Relaxed structures: I4/mmm Tb2O2Te(101) on P63/mmc WSe2(0001)

3 cells of Tb2O2Te(101) on 8 of WSe2(0001), with [13-1] along [5-4-10]; the film is strained by +1.2% and −2.7% in the plane and +0.7% along its normal. The learned potential PET-MAD placed the film on the substrate, for up to three pairs of terminations. DFT then relaxed up to 6 Å on each side of the interface, with the rest of the substrate held and the rest of the film rigid, and the same atoms of each slab alone.

The interface (36 O, 64 Se, 36 Tb, 18 Te and 32 W atoms), relaxed in r2SCAN+rVV10:
186
Lattice="-1.6497 8.5719 0 -8.2483 -2.8573 0 0 0 60.48" pbc="T T F"
Se -6.592 -1.912 6.802
Se -8.242 0.946 6.802
Se -4.942 0.946 6.802
Se -1.643 0.946 6.802
Se -6.592 3.803 6.802
Se -3.293 3.803 6.802
Se -4.942 6.66 6.802
Se -1.643 6.66 6.802
W -8.245 -0.959 8.466
W -4.945 -0.959 8.466
W -6.595 1.898 8.466
W -3.296 1.898 8.466
W -8.245 4.755 8.466
W -4.945 4.755 8.466
W -1.646 4.755 8.466
W -3.296 7.613 8.466
Se -6.595 -1.912 10.126
Se -8.245 0.945 10.126
Se -4.945 0.945 10.126
Se -1.646 0.945 10.126
Se -6.595 3.802 10.126
Se -3.296 3.803 10.126
Se -4.945 6.66 10.126
Se -1.646 6.66 10.126
Se -8.248 -0.952 13.442
Se -4.949 -0.952 13.442
Se -6.599 1.905 13.442
Se -3.299 1.905 13.442
Se -8.248 4.762 13.442
Se -4.949 4.762 13.442
Se -1.65 4.762 13.442
Se -3.299 7.619 13.442
W -6.599 -1.905 15.108
W -8.248 0.952 15.108
W -4.949 0.952 15.108
W -1.65 0.952 15.108
W -6.599 3.81 15.108
W -3.299 3.81 15.108
W -4.949 6.667 15.108
W -1.65 6.667 15.108
Se -8.248 -0.952 16.775
Se -4.949 -0.952 16.775
Se -6.599 1.905 16.775
Se -3.299 1.905 16.775
Se -8.248 4.762 16.775
Se -4.949 4.762 16.775
Se -1.65 4.762 16.775
Se -3.299 7.619 16.775
Se -6.599 -1.905 19.984
Se -8.248 0.952 19.984
Se -4.949 0.952 19.984
Se -1.65 0.952 19.984
Se -6.599 3.81 19.984
Se -3.299 3.81 19.984
Se -4.949 6.667 19.984
Se -1.65 6.667 19.984
W -8.248 -0.952 21.65
W -4.949 -0.952 21.65
W -6.599 1.905 21.65
W -3.299 1.905 21.65
W -8.248 4.762 21.65
W -4.949 4.762 21.65
W -1.65 4.762 21.65
W -3.299 7.619 21.65
Se -6.599 -1.905 23.316
Se -8.248 0.952 23.316
Se -4.949 0.952 23.316
Se -1.65 0.952 23.316
Se -6.599 3.81 23.316
Se -3.299 3.81 23.316
Se -4.949 6.667 23.316
Se -1.65 6.667 23.316
Se -8.312 -0.957 26.595
Se -5.01 -0.956 26.601
Se -6.665 1.904 26.579
Se -3.366 1.891 26.572
Se -8.305 4.756 26.585
Se -5.02 4.755 26.579
Se -1.712 4.763 26.581
Se -3.355 7.618 26.569
W -3.372 3.794 28.232
W -4.981 6.659 28.247
W -6.665 -1.924 28.258
W -1.726 0.938 28.253
W -8.305 0.959 28.251
W -5.024 0.972 28.256
W -6.667 3.795 28.261
W -1.719 6.681 28.252
Se -8.322 -0.961 29.907
Se -4.994 -0.955 29.888
Se -6.666 1.905 29.944
Se -3.367 1.903 29.921
Se -8.308 4.749 29.941
Se -5.007 4.755 29.915
Se -1.735 4.762 29.893
Se -3.357 7.617 29.937
Tb -5.191 -1.766 32.873
Tb -8.466 0.184 32.874
Tb -3.514 4.934 32.856
O -6.312 0.09 32.964
O -1.348 4.881 33.006
O -4.676 6.756 32.955
Te -3.045 1.938 33.937
Te -6.352 3.821 33.926
Te -9.669 5.74 33.93
O -4.846 -1.171 34.903
O -8.135 0.741 34.918
O -3.201 5.5 34.901
Tb -5.941 0.732 35.114
Tb -9.244 2.646 35.132
Tb -4.3 7.399 35.105
Tb -0.711 2.18 36.444
Tb -4.013 4.087 36.442
Tb -7.311 5.989 36.446
O -6.745 -0.655 36.763
O -1.802 4.109 36.764
O -5.099 6.015 36.761
Te -3.615 0.971 37.696
Te -6.913 2.877 37.702
Te -1.965 7.638 37.7
O -8.716 -0.248 38.624
O -3.767 4.514 38.624
O -7.066 6.419 38.624
Tb -6.526 -0.287 38.978
Tb -1.577 4.475 38.978
Tb -4.877 6.38 38.978
Tb -1.291 1.216 40.169
Tb -4.59 3.121 40.169
Tb -7.889 5.026 40.169
O -7.351 -1.681 40.522
O -2.401 3.082 40.522
O -5.701 4.987 40.522
Te -4.202 -0.057 41.455
Te -7.501 1.848 41.455
Te -2.552 6.61 41.455
O -1.063 1.578 42.385
O -4.362 3.483 42.385
O -7.661 5.388 42.385
Tb -7.122 -1.318 42.738
Tb -2.173 3.444 42.738
Tb -5.472 5.349 42.738
Tb -1.886 0.185 43.929
Tb -5.185 2.09 43.929
Tb -8.485 3.995 43.929
O -7.946 -2.712 44.283
O -2.997 2.05 44.283
O -6.296 3.955 44.283
Te -4.798 -1.088 45.216
Te -8.097 0.817 45.216
Te -3.148 5.579 45.216
O -1.658 0.546 46.145
O -4.958 2.451 46.145
O -8.257 4.356 46.145
Tb -7.718 -2.35 46.499
Tb -2.769 2.412 46.499
Tb -6.068 4.317 46.499
Tb -2.482 -0.847 47.69
Tb -5.781 1.058 47.69
Tb -9.08 2.963 47.69
O -3.593 1.019 48.044
O -6.892 2.923 48.044
O -1.943 7.686 48.044
Te -8.692 -0.215 48.976
Te -3.743 4.547 48.976
Te -7.043 6.452 48.976
O -2.26 -0.479 49.893
O -5.559 1.426 49.893
O -8.858 3.331 49.893
Tb -3.347 1.448 50.189
Tb -6.647 3.353 50.189
Tb -1.698 8.115 50.189
Tb -6.363 0.035 51.506
Tb -1.414 4.797 51.506
Tb -4.713 6.702 51.506
O -4.173 0.017 51.721
O -7.472 1.922 51.721
O -2.523 6.684 51.721
Te -0.993 1.719 52.691
Te -4.292 3.624 52.691
Te -7.591 5.529 52.691
Tb -3.811 0.643 53.693
O -5.963 0.727 53.71
Tb -7.111 2.548 53.693
O -9.262 2.632 53.71
Tb -2.162 7.31 53.693
O -4.313 7.394 53.71

The strained slab of I4/mmm Tb2O2Te(101) alone (36 O, 36 Tb and 18 Te atoms), relaxed in r2SCAN+rVV10:
90
Lattice="-1.6497 8.5719 0 -8.2483 -2.8573 0 0 0 34.56" pbc="T T F"
Tb -5.216 -1.8 6.882
O -6.351 0.044 6.877
Tb -8.515 0.104 6.882
O -1.402 4.806 6.877
Tb -3.567 4.867 6.882
O -4.701 6.711 6.877
Te -3.077 1.904 7.884
Te -6.376 3.809 7.883
Te -9.675 5.714 7.883
O -4.856 -1.176 8.858
O -8.155 0.729 8.858
O -3.206 5.491 8.858
Tb -5.954 0.732 9.061
Tb -9.253 2.637 9.06
Tb -4.304 7.399 9.061
Tb -0.731 2.158 10.403
Tb -4.03 4.063 10.403
Tb -7.33 5.968 10.403
O -6.76 -0.664 10.702
O -1.811 4.098 10.702
O -5.11 6.003 10.702
Te -3.627 0.959 11.63
Te -6.926 2.864 11.63
Te -1.977 7.626 11.63
O -8.727 -0.256 12.57
O -3.778 4.506 12.57
O -7.077 6.411 12.57
Tb -6.537 -0.296 12.924
Tb -1.589 4.467 12.924
Tb -4.888 6.371 12.924
Tb -1.302 1.208 14.115
Tb -4.601 3.113 14.115
Tb -7.9 5.018 14.115
O -7.362 -1.689 14.468
O -2.413 3.073 14.468
O -5.712 4.978 14.468
Te -4.213 -0.065 15.401
Te -7.512 1.84 15.401
Te -2.563 6.602 15.401
O -1.074 1.569 16.331
O -4.373 3.474 16.331
O -7.673 5.379 16.331
Tb -7.133 -1.327 16.684
Tb -2.184 3.435 16.684
Tb -5.484 5.34 16.684
Tb -1.897 0.176 17.875
Tb -5.197 2.081 17.875
Tb -8.496 3.986 17.875
O -7.957 -2.721 18.229
O -3.008 2.041 18.229
O -6.307 3.946 18.229
Te -4.809 -1.097 19.162
Te -8.108 0.808 19.162
Te -3.159 5.57 19.162
O -1.67 0.538 20.091
O -4.969 2.443 20.091
O -8.268 4.348 20.091
Tb -7.729 -2.359 20.445
Tb -2.78 2.404 20.445
Tb -6.079 4.308 20.445
Tb -2.493 -0.855 21.636
Tb -5.792 1.05 21.636
Tb -9.091 2.955 21.636
O -3.604 1.01 21.99
O -6.903 2.915 21.99
O -1.954 7.677 21.99
Te -8.704 -0.224 22.922
Te -3.754 4.539 22.922
Te -7.054 6.443 22.922
O -2.271 -0.487 23.839
O -5.57 1.417 23.839
O -8.869 3.322 23.839
Tb -3.358 1.439 24.135
Tb -6.658 3.344 24.135
Tb -1.709 8.106 24.135
Tb -6.374 0.026 25.452
Tb -1.425 4.788 25.452
Tb -4.724 6.693 25.452
O -4.184 0.009 25.667
O -7.483 1.913 25.667
O -2.534 6.676 25.667
Te -1.004 1.71 26.637
Te -4.303 3.615 26.637
Te -7.603 5.52 26.637
Tb -3.823 0.635 27.639
Tb -7.122 2.54 27.639
Tb -2.173 7.302 27.639
O -5.974 0.719 27.656
O -9.273 2.624 27.656
O -4.324 7.386 27.656
